Relaxed structures from a DFT study of the Σ37 (610)[001] symmetric tilt grain boundary in diamond-cubic Si

They can include metastable forms and reference structures, such as a clean host or a free molecule. Learned potentials proposed many of the starting structures, and made any amorphous part.

One form of the boundary (Si136), relaxed in r2SCAN:
136
Lattice="5.4442 0 0 2.7221 16.558 0 0 0 30.624" pbc="T T T"
Si 3.079 2.489 0.144
Si 4.404 9.445 0.232
Si 3.037 16.347 0.61
Si 1.712 6.811 0.681
Si 5.788 13.711 0.953
Si 4.424 4.106 1.16
Si 3.028 10.98 1.373
Si 1.669 1.381 1.7
Si 5.775 8.33 1.82
Si 7.14 15.243 2.181
Si 3.029 5.651 2.261
Si 4.385 12.586 2.439
Si 5.759 3.018 2.753
Si 1.711 9.853 2.984
Si 3.022 0.25 3.274
Si 4.446 7.143 3.371
Si 3.117 14.107 3.71
Si 1.625 4.629 3.881
Si 5.752 11.485 3.962
Si 4.329 1.932 4.272
Si 3.097 8.62 4.508
Si 4.469 15.659 4.921
Si 5.713 6.17 5.123
Si 7.163 12.937 5.183
Si 3.004 3.572 5.421
Si 4.477 10.236 5.455
Si 0.303 0.812 5.734
Si 1.731 7.684 6.244
Si 2.689 11.285 6.539
Si 6.035 14.531 6.48
Si 4.241 5.129 6.721
Si 1.53 2.447 6.82
Si 6.248 9.707 6.961
Si 7.281 16.298 7.406
Si 2.78 6.566 8.103
Si 2.75 1.073 8.206
Si 5.489 3.782 8.153
Si 3.9 11.743 8.462
Si 5.659 13.387 8.53
Si 5.1 9.801 9.039
Si 3.62 16.425 9.068
Si 3.942 2.566 9.513
Si 1.262 5.258 9.525
Si 2.123 12.451 9.739
Si 3.828 7.959 9.85
Si 4.898 14.85 10.181
Si 5.184 1.036 10.698
Si 6.442 10.678 10.74
Si 2.496 3.777 10.889
Si 5.231 6.43 11.065
Si 3.55 13.394 11.363
Si 2.46 9.045 11.605
Si 6.424 16.013 11.64
Si 1.136 2.234 12.115
Si 5.038 11.786 12.296
Si 3.872 4.927 12.375
Si 6.511 7.524 12.749
Si 7.739 14.535 12.906
Si 2.419 0.623 13.214
Si 3.724 10.154 13.3
Si 5.148 3.352 13.601
Si 2.444 6.003 13.935
Si 6.398 12.904 13.896
Si 5.142 8.627 14.377
Si 3.747 15.666 14.364
Si 3.794 1.75 14.738
Si 2.377 11.303 14.895
Si 1.085 4.464 15.132
Si 3.762 7.113 15.544
Si 5.087 14.069 15.456
Si 5.129 0.211 15.922
Si 6.454 9.747 15.993
Si 2.378 2.847 16.265
Si 3.743 12.452 16.472
Si 5.139 5.578 16.685
Si 6.497 15.177 17.012
Si 2.391 8.228 17.132
Si 1.026 1.315 17.493
Si 5.138 10.907 17.573
Si 3.781 3.972 17.751
Si 2.408 13.54 18.065
Si 6.456 6.705 18.297
Si 5.144 16.308 18.586
Si 3.72 9.415 18.683
Si 5.049 2.451 19.022
Si 6.542 11.929 19.193
Si 2.415 5.073 19.274
Si 3.837 14.626 19.584
Si 5.069 7.938 19.82
Si 3.697 0.899 20.233
Si 2.454 10.388 20.435
Si 1.004 3.621 20.495
Si 5.162 12.986 20.733
Si 3.689 6.322 20.767
Si 7.864 15.746 21.046
Si 6.435 8.874 21.556
Si 2.132 2.027 21.792
Si 5.477 5.273 21.851
Si 3.925 11.429 22.034
Si 6.636 14.111 22.132
Si 1.919 6.851 22.273
Si 0.886 0.26 22.718
Si 5.386 9.992 23.415
Si 2.677 12.776 23.465
Si 5.417 15.485 23.518
Si 2.507 3.171 23.842
Si 4.266 4.815 23.774
Si 4.546 0.133 24.38
Si 3.066 6.757 24.351
Si 6.905 11.3 24.837
Si 4.224 13.992 24.825
Si 6.044 4.107 25.051
Si 4.339 8.599 25.162
Si 3.268 1.708 25.493
Si 2.982 15.522 26.01
Si 1.724 5.88 26.052
Si 5.67 12.781 26.201
Si 2.935 10.128 26.377
Si 4.617 3.164 26.675
Si 5.706 7.513 26.917
Si 1.742 0.545 26.952
Si 7.03 14.324 27.427
Si 3.128 4.772 27.608
Si 4.294 11.631 27.687
Si 1.656 9.034 28.061
Si 0.427 2.023 28.218
Si 5.748 15.935 28.526
Si 4.442 6.404 28.612
Si 3.018 13.206 28.913
Si 1.769 3.654 29.208
Si 5.723 10.555 29.247
Si 4.42 0.892 29.676
Si 3.024 7.931 29.689
Si 4.372 14.808 30.05
Si 5.789 5.255 30.207
Si 7.081 12.094 30.444

One form of the boundary (Si136), relaxed in r2SCAN:
136
Lattice="5.4442 0 0 2.7221 16.558 0 0 0 30.8215" pbc="T T T"
Si 6.977 11.115 0.158
Si 2.862 1.44 0.392
Si 4.234 8.383 0.55
Si 2.84 15.357 0.848
Si 1.561 5.7 0.967
Si 5.627 12.715 1.282
Si 4.32 2.957 1.481
Si 2.901 9.997 1.668
Si 1.509 0.31 1.993
Si 5.618 7.255 2.066
Si 2.982 4.569 2.494
Si 6.946 14.256 2.479
Si 4.197 11.623 2.799
Si 1.469 8.886 3.128
Si 5.627 1.842 3.159
Si 5.529 15.761 3.644
Si 4.334 6.106 3.659
Si 1.711 3.417 4.072
Si 2.855 13.153 4.062
Si 5.592 10.496 4.275
Si 2.872 7.726 4.554
Si 4.213 0.711 4.779
Si 5.82 4.944 5.16
Si 4.169 14.687 5.327
Si 4.147 9.316 5.642
Si 6.86 12.017 5.555
Si 2.977 2.414 5.829
Si 1.705 6.581 6.193
Si 2.74 16.213 6.535
Si 4.96 3.486 6.8
Si 5.48 13.47 6.902
Si 5.388 7.919 6.995
Si 2.719 10.677 6.952
Si 1.12 1.706 7.182
Si 3.554 6.627 7.777
Si 6.654 9.39 8.262
Si 4.025 12.119 8.283
Si 6.799 14.948 8.311
Si 4.698 4.84 8.713
Si 1.777 1.652 9.442
Si 2.427 7.802 9.397
Si 5.262 10.633 9.615
Si 2.615 13.4 9.703
Si 3.528 3.308 10.027
Si 5.457 16.103 10.091
Si 6.395 6.1 10.198
Si 3.911 9.02 10.757
Si 5.363 2.117 10.915
Si 6.702 11.844 11.013
Si 3.996 14.533 11.285
Si 2.401 4.732 11.477
Si 5.236 7.398 11.796
Si 4.025 0.459 11.886
Si 2.544 10.235 12.207
Si 5.292 12.958 12.535
Si 1.115 3.191 12.604
Si 3.849 5.895 12.934
Si 2.647 15.505 13.027
Si 6.639 8.601 13.281
Si 2.611 1.598 13.495
Si 3.928 11.378 13.72
Si 5.195 4.329 14.088
Si 6.639 14.013 14.161
Si 2.519 7.049 14.464
Si 1.232 0.083 14.646
Si 5.26 9.746 14.802
Si 3.894 2.71 15.147
Si 2.527 12.457 15.298
Si 1.189 5.443 15.568
Si 5.305 15.118 15.803
Si 3.932 8.175 15.961
Si 5.326 1.201 16.259
Si 6.606 10.858 16.377
Si 2.539 3.843 16.693
Si 3.846 13.601 16.891
Si 5.265 6.561 17.079
Si 6.658 16.248 17.404
Si 2.548 9.303 17.477
Si 1.22 2.302 17.89
Si 5.184 11.989 17.905
Si 3.969 4.935 18.21
Si 6.697 7.672 18.539
Si 2.54 14.716 18.57
Si 2.637 0.797 19.055
Si 3.832 10.452 19.07
Si 5.311 3.405 19.473
Si 6.455 13.141 19.483
Si 2.575 6.062 19.686
Si 5.295 8.832 19.965
Si 3.953 15.847 20.19
Si 2.347 11.614 20.571
Si 3.997 1.871 20.738
Si 1.306 4.541 20.966
Si 4.019 7.242 21.053
Si 5.189 14.144 21.239
Si 6.461 9.977 21.604
Si 5.427 0.345 21.946
Si 3.206 13.072 22.21
Si 2.687 3.088 22.313
Si 5.448 5.881 22.363
Si 2.779 8.639 22.405
Si 7.046 14.852 22.593
Si 4.612 9.931 23.188
Si 1.367 1.61 23.722
Si 4.142 4.439 23.694
Si 1.512 7.168 23.673
Si 3.468 11.718 24.124
Si 5.739 8.756 24.808
Si 6.39 14.906 24.853
Si 2.904 5.925 25.026
Si 5.551 3.158 25.114
Si 4.638 13.25 25.437
Si 2.709 0.455 25.502
Si 1.771 10.458 25.609
Si 4.255 7.538 26.168
Si 2.803 14.441 26.326
Si 1.464 4.714 26.424
Si 4.17 2.025 26.696
Si 5.765 11.826 26.887
Si 2.931 9.16 27.207
Si 4.141 16.099 27.296
Si 5.622 6.323 27.618
Si 2.874 3.6 27.945
Si 7.051 13.368 28.015
Si 4.318 10.663 28.345
Si 5.52 1.053 28.438
Si 1.527 7.957 28.692
Si 5.555 14.96 28.906
Si 4.238 5.18 29.131
Si 2.971 12.229 29.499
Si 1.527 2.545 29.572
Si 5.647 9.509 29.875
Si 6.935 16.475 30.056
Si 2.906 6.812 30.213
Si 4.272 13.848 30.557
Si 5.639 4.101 30.708

One form of the boundary (Si136), relaxed in r2SCAN:
136
Lattice="5.4442 0 0 2.7221 16.558 0 0 0 30.942" pbc="T T T"
Si 1.882 9.234 0.174
Si 5.943 16.141 0.402
Si 4.633 6.61 0.575
Si 3.269 13.477 0.811
Si 1.962 3.901 0.95
Si 5.94 10.763 1.314
Si 4.603 1.172 1.449
Si 3.261 8.127 1.773
Si 4.615 15.005 1.993
Si 6.062 5.475 2.05
Si 7.3 12.384 2.342
Si 3.313 2.821 2.533
Si 4.626 9.656 2.96
Si 3.163 16.537 3.02
Si 1.949 6.924 3.34
Si 4.726 4.438 3.624
Si 5.992 13.907 3.592
Si 1.821 1.613 3.894
Si 3.189 11.314 3.921
Si 6.015 8.409 4.511
Si 7.321 15.494 4.763
Si 3.389 5.887 4.952
Si 0.636 3.226 5.077
Si 4.555 12.836 5.132
Si 1.881 10.095 5.435
Si 3.136 0.646 5.511
Si 4.252 2.507 6.33
Si 2.458 4.173 6.283
Si 4.649 7.473 6.283
Si 3.404 14.518 6.394
Si 5.493 11.158 6.488
Si 3.614 9.536 6.977
Si 4.469 16.474 7.265
Si 5.287 1.352 8.052
Si 1.749 4.799 8.412
Si 5.452 6.551 8.436
Si 6.588 11.791 8.421
Si 2.858 13.496 8.466
Si 3.467 0.121 8.972
Si 2.337 9.847 9.037
Si 0.861 2.873 9.495
Si 3.619 5.535 9.681
Si 4.759 12.54 9.665
Si 6.379 8.158 10.003
Si 7.464 15.046 10.053
Si 2.245 1.326 10.576
Si 3.582 10.841 10.744
Si 4.844 3.949 10.955
Si 2.29 6.682 11.274
Si 6.115 13.595 11.269
Si 3.505 16.255 11.525
Si 5.003 9.247 11.696
Si 3.556 2.412 12.163
Si 2.129 11.984 12.245
Si 0.861 5.122 12.418
Si 4.819 14.75 12.796
Si 3.601 7.759 12.889
Si 4.936 0.816 13.161
Si 6.272 10.378 13.338
Si 2.162 3.564 13.648
Si 3.471 13.122 13.827
Si 4.955 6.213 14.033
Si 6.259 15.859 14.29
Si 2.211 8.845 14.466
Si 0.829 1.948 14.741
Si 4.858 11.513 14.87
Si 3.571 4.686 15.182
Si 7.58 14.263 15.394
Si 6.284 7.324 15.645
Si 2.224 0.417 15.873
Si 3.534 9.948 16.046
Si 4.897 3.081 16.282
Si 6.205 12.657 16.421
Si 2.226 5.795 16.785
Si 3.563 15.386 16.92
Si 4.906 8.431 17.244
Si 3.551 1.553 17.464
Si 2.104 11.083 17.521
Si 0.867 4.174 17.813
Si 4.854 13.737 18.004
Si 3.541 6.902 18.431
Si 5.003 0.021 18.491
Si 6.218 9.634 18.811
Si 2.174 2.651 19.063
Si 3.44 12.12 19.095
Si 4.978 5.244 19.392
Si 6.345 14.945 19.365
Si 2.151 8.149 19.982
Si 0.845 1.064 20.234
Si 4.777 10.671 20.423
Si 7.53 13.332 20.548
Si 3.611 3.722 20.603
Si 6.285 6.463 20.906
Si 5.03 15.912 20.982
Si 3.517 9.085 21.754
Si 5.709 12.385 21.754
Si 3.914 14.051 21.801
Si 4.762 2.04 21.865
Si 2.673 5.4 21.959
Si 4.552 7.022 22.448
Si 3.697 0.084 22.736
Si 2.88 15.206 23.523
Si 5.308 3.062 23.937
Si 1.578 4.767 23.892
Si 2.715 10.007 23.907
Si 6.417 11.759 23.883
Si 4.7 16.437 24.443
Si 5.829 6.711 24.508
Si 7.305 13.685 24.966
Si 3.407 4.018 25.136
Si 4.547 11.023 25.152
Si 0.702 1.512 25.524
Si 1.788 8.4 25.474
Si 5.922 15.232 26.047
Si 4.584 5.717 26.215
Si 3.322 12.609 26.426
Si 2.052 2.963 26.74
Si 5.877 9.876 26.745
Si 4.661 0.303 26.996
Si 3.164 7.311 27.167
Si 4.61 14.146 27.634
Si 6.038 4.574 27.716
Si 7.305 11.436 27.889
Si 3.347 1.808 28.267
Si 4.565 8.799 28.36
Si 3.231 15.742 28.632
Si 1.894 6.18 28.809
Si 6.005 12.994 29.119
Si 4.695 3.436 29.298
Si 3.211 10.345 29.504
Si 1.907 0.699 29.761
Si 5.955 7.713 29.937
Si 7.337 14.61 30.212
Si 3.308 5.045 30.341
Si 4.595 11.872 30.653
Si 0.586 2.295 30.865

The cleaved cell (Si136), relaxed in r2SCAN:
136
Lattice="5.4442 0 0 2.7221 16.558 0 0 0 43.942" pbc="T T F"
Si 5.193 1.106 7.068
Si 6.777 12.045 7.359
Si 3.93 15.897 7.463
Si 3.144 13.71 7.932
Si 5.424 6.589 8.003
Si 1.49 4.893 8.215
Si 3.397 0.059 8.265
Si 0.675 2.701 8.62
Si 1.915 10.287 8.726
Si 4.982 12.538 8.9
Si 3.595 5.545 9.086
Si 6.335 8.23 9.471
Si 7.486 15.129 9.494
Si 2.185 1.343 9.84
Si 3.708 10.903 10.051
Si 4.832 3.896 10.242
Si 6.206 13.553 10.629
Si 2.288 6.726 10.675
Si 3.512 16.312 10.932
Si 4.968 9.26 11.133
Si 3.525 2.393 11.47
Si 2.215 11.989 11.611
Si 6.283 5.113 11.736
Si 4.85 14.737 12.114
Si 3.6 7.749 12.317
Si 4.915 0.838 12.54
Si 6.319 10.392 12.702
Si 2.16 3.567 12.975
Si 3.519 13.136 13.205
Si 4.967 6.189 13.402
Si 6.267 15.844 13.64
Si 2.212 8.843 13.864
Si 0.822 1.969 14.099
Si 4.902 11.522 14.24
Si 3.564 4.674 14.537
Si 7.597 14.264 14.759
Si 6.289 7.307 15.02
Si 2.222 0.416 15.214
Si 3.559 9.954 15.414
Si 4.899 3.085 15.65
Si 6.232 12.659 15.8
Si 2.236 5.784 16.154
Si 3.575 15.389 16.284
Si 4.915 8.423 16.615
Si 3.554 1.545 16.817
Si 2.129 11.082 16.895
Si 0.87 4.171 17.183
Si 4.868 13.739 17.371
Si 3.549 6.895 17.8
Si 5.009 0.019 17.853
Si 6.235 9.627 18.177
Si 2.181 2.642 18.423
Si 3.458 12.119 18.468
Si 6.358 14.941 18.734
Si 4.987 5.239 18.762
Si 2.162 8.14 19.352
Si 0.853 1.056 19.598
Si 4.793 10.663 19.792
Si 7.54 13.326 19.917
Si 3.619 3.713 19.966
Si 6.296 6.455 20.275
Si 5.039 15.905 20.347
Si 3.529 9.075 21.122
Si 5.72 12.375 21.124
Si 4.772 2.033 21.228
Si 3.925 14.043 21.168
Si 2.684 5.391 21.326
Si 4.564 7.012 21.816
Si 3.705 0.079 22.101
Si 2.888 15.201 22.887
Si 5.315 3.053 23.302
Si 1.587 4.758 23.258
Si 2.73 9.994 23.277
Si 6.432 11.747 23.252
Si 4.707 16.436 23.804
Si 5.839 6.703 23.875
Si 7.32 13.677 24.331
Si 3.415 4.011 24.505
Si 4.564 11.01 24.524
Si 1.801 8.385 24.844
Si 0.709 1.507 24.89
Si 5.935 15.23 25.401
Si 4.593 5.713 25.579
Si 3.341 12.604 25.787
Si 2.054 2.959 26.109
Si 5.891 9.86 26.118
Si 4.664 0.303 26.363
Si 3.175 7.298 26.545
Si 4.627 14.152 26.987
Si 6.04 4.575 27.082
Si 1.883 11.427 27.247
Si 3.347 1.809 27.639
Si 4.583 8.779 27.739
Si 3.243 15.743 27.991
Si 1.906 6.163 28.19
Si 6.032 13.002 28.458
Si 4.69 3.449 28.661
Si 3.231 10.338 28.865
Si 1.9 0.706 29.133
Si 5.968 7.683 29.324
Si 7.362 14.607 29.575
Si 3.297 5.029 29.749
Si 4.625 11.889 29.98
Si 0.573 2.322 30.226
Si 1.899 9.224 30.474
Si 5.957 16.139 30.69
Si 4.646 6.579 30.917
Si 3.314 13.477 31.114
Si 1.942 3.89 31.319
Si 5.963 10.786 31.574
Si 4.569 1.211 31.722
Si 3.291 8.133 32.073
Si 4.657 15.012 32.298
Si 6.03 5.437 32.448
Si 7.353 12.361 32.634
Si 3.261 2.785 32.926
Si 0.469 0.048 33.219
Si 4.647 9.722 33.217
Si 1.955 6.948 33.624
Si 6.093 13.908 33.873
Si 4.676 4.344 34.041
Si 3.238 11.354 34.298
Si 1.783 1.584 34.353
Si 6.058 8.52 34.723
Si 7.416 15.573 34.944
Si 3.302 5.847 35.253
Si 4.613 12.949 35.453
Si 5.875 3.059 35.621
Si 2.918 0.244 35.912
Si 1.818 10.205 35.866
Si 4.687 7.476 36.316
Si 3.863 15.06 36.311
Si 2.343 4.085 36.541
Si 3.819 2.344 36.632
Si 3.853 9.545 36.742
Si 5.429 11.25 36.874

The cleaved cell (Si136), relaxed in r2SCAN:
136
Lattice="5.4442 0 0 2.7221 16.558 0 0 0 43.942" pbc="T T F"
Si 7.048 11.567 6.861
Si 3.861 15.458 6.852
Si 5.159 0.752 7.212
Si 3.205 13.278 7.422
Si 4.335 7.877 7.503
Si 5.859 16.398 7.813
Si 0.733 2.69 7.977
Si 2.538 9.608 8.059
Si 5.203 12.276 8.317
Si 3.813 6.042 8.788
Si 7.676 15.145 8.874
Si 6.202 8.305 8.979
Si 2.097 1.305 9.325
Si 4.876 4.007 9.543
Si 3.756 10.857 9.606
Si 6.275 13.537 9.991
Si 2.032 6.664 10.124
Si 3.544 16.272 10.495
Si 5.014 9.294 10.741
Si 3.533 2.477 10.786
Si 2.27 12.004 11.064
Si 6.219 5.036 11.239
Si 4.924 14.694 11.569
Si 3.516 7.74 11.703
Si 4.884 0.891 11.955
Si 6.362 10.439 12.243
Si 2.174 3.535 12.41
Si 3.562 13.123 12.671
Si 4.882 6.181 12.828
Si 6.285 15.867 13.089
Si 2.229 8.841 13.339
Si 0.825 1.957 13.536
Si 4.923 11.535 13.752
Si 3.539 4.659 13.993
Si 7.638 14.291 14.205
Si 6.252 7.304 14.441
Si 2.218 0.406 14.665
Si 3.582 9.943 14.891
Si 4.906 3.086 15.092
Si 6.259 12.694 15.272
Si 2.205 5.783 15.591
Si 3.589 15.392 15.757
Si 4.924 8.412 16.08
Si 3.558 1.546 16.258
Si 2.141 11.088 16.351
Si 0.861 4.169 16.638
Si 4.887 13.751 16.846
Si 3.536 6.889 17.242
Si 5.013 0.027 17.31
Si 6.245 9.628 17.633
Si 2.186 2.644 17.871
Si 3.473 12.12 17.926
Si 4.976 5.237 18.213
Si 6.369 14.954 18.206
Si 2.167 8.138 18.807
Si 0.857 1.063 19.054
Si 4.802 10.662 19.25
Si 3.618 3.712 19.421
Si 7.552 13.331 19.373
Si 6.291 6.455 19.725
Si 5.043 15.914 19.813
Si 3.536 9.073 20.576
Si 5.73 12.379 20.577
Si 3.934 14.048 20.629
Si 4.775 2.038 20.687
Si 2.679 5.387 20.78
Si 4.562 7.007 21.271
Si 3.708 0.087 21.566
Si 2.891 15.208 22.345
Si 1.589 4.753 22.716
Si 2.734 9.996 22.728
Si 6.439 11.754 22.704
Si 5.316 3.051 22.766
Si 5.843 6.699 23.328
Si 4.71 16.438 23.272
Si 7.32 13.687 23.786
Si 3.413 4.005 23.968
Si 4.566 11.021 23.968
Si 1.802 8.386 24.293
Si 0.706 1.504 24.358
Si 5.937 15.232 24.871
Si 4.597 5.709 25.032
Si 3.347 12.618 25.233
Si 2.057 2.949 25.575
Si 5.896 9.872 25.556
Si 4.666 0.301 25.84
Si 3.18 7.297 25.992
Si 6.036 4.562 26.536
Si 4.624 14.156 26.457
Si 1.883 11.448 26.683
Si 3.339 1.796 27.12
Si 4.584 8.797 27.171
Si 3.242 15.744 27.476
Si 1.911 6.147 27.628
Si 6.037 13.008 27.923
Si 4.697 3.431 28.126
Si 3.239 10.376 28.292
Si 1.903 0.693 28.639
Si 5.983 7.691 28.727
Si 7.352 14.613 29.058
Si 3.292 5.001 29.196
Si 4.628 11.909 29.45
Si 0.557 2.304 29.718
Si 1.903 9.248 29.868
Si 5.955 16.129 30.219
Si 4.651 6.582 30.291
Si 3.314 13.505 30.593
Si 1.951 3.851 30.794
Si 5.975 10.779 31.017
Si 4.575 1.201 31.26
Si 3.322 8.163 31.419
Si 6.018 5.436 31.809
Si 4.631 15.033 31.847
Si 7.366 12.342 32.075
Si 3.239 2.755 32.466
Si 4.655 9.702 32.66
Si 0.452 0.1 32.85
Si 1.954 6.986 32.893
Si 6.07 13.828 33.344
Si 4.685 4.378 33.405
Si 3.238 11.315 33.726
Si 1.768 1.665 34.066
Si 6.137 8.506 34.112
Si 3.329 5.977 34.475
Si 7.403 15.447 34.474
Si 4.666 12.772 34.943
Si 5.303 16.291 35.116
Si 5.886 3.38 35.164
Si 1.949 10.1 35.305
Si 4.872 7.285 35.678
Si 3.764 14.779 35.84
Si 2.412 4.568 36.081
Si 4.054 9.444 36.167
Si 5.57 11.124 36.394
Si 5.785 5.337 36.822
Si 4.38 3.452 37.09
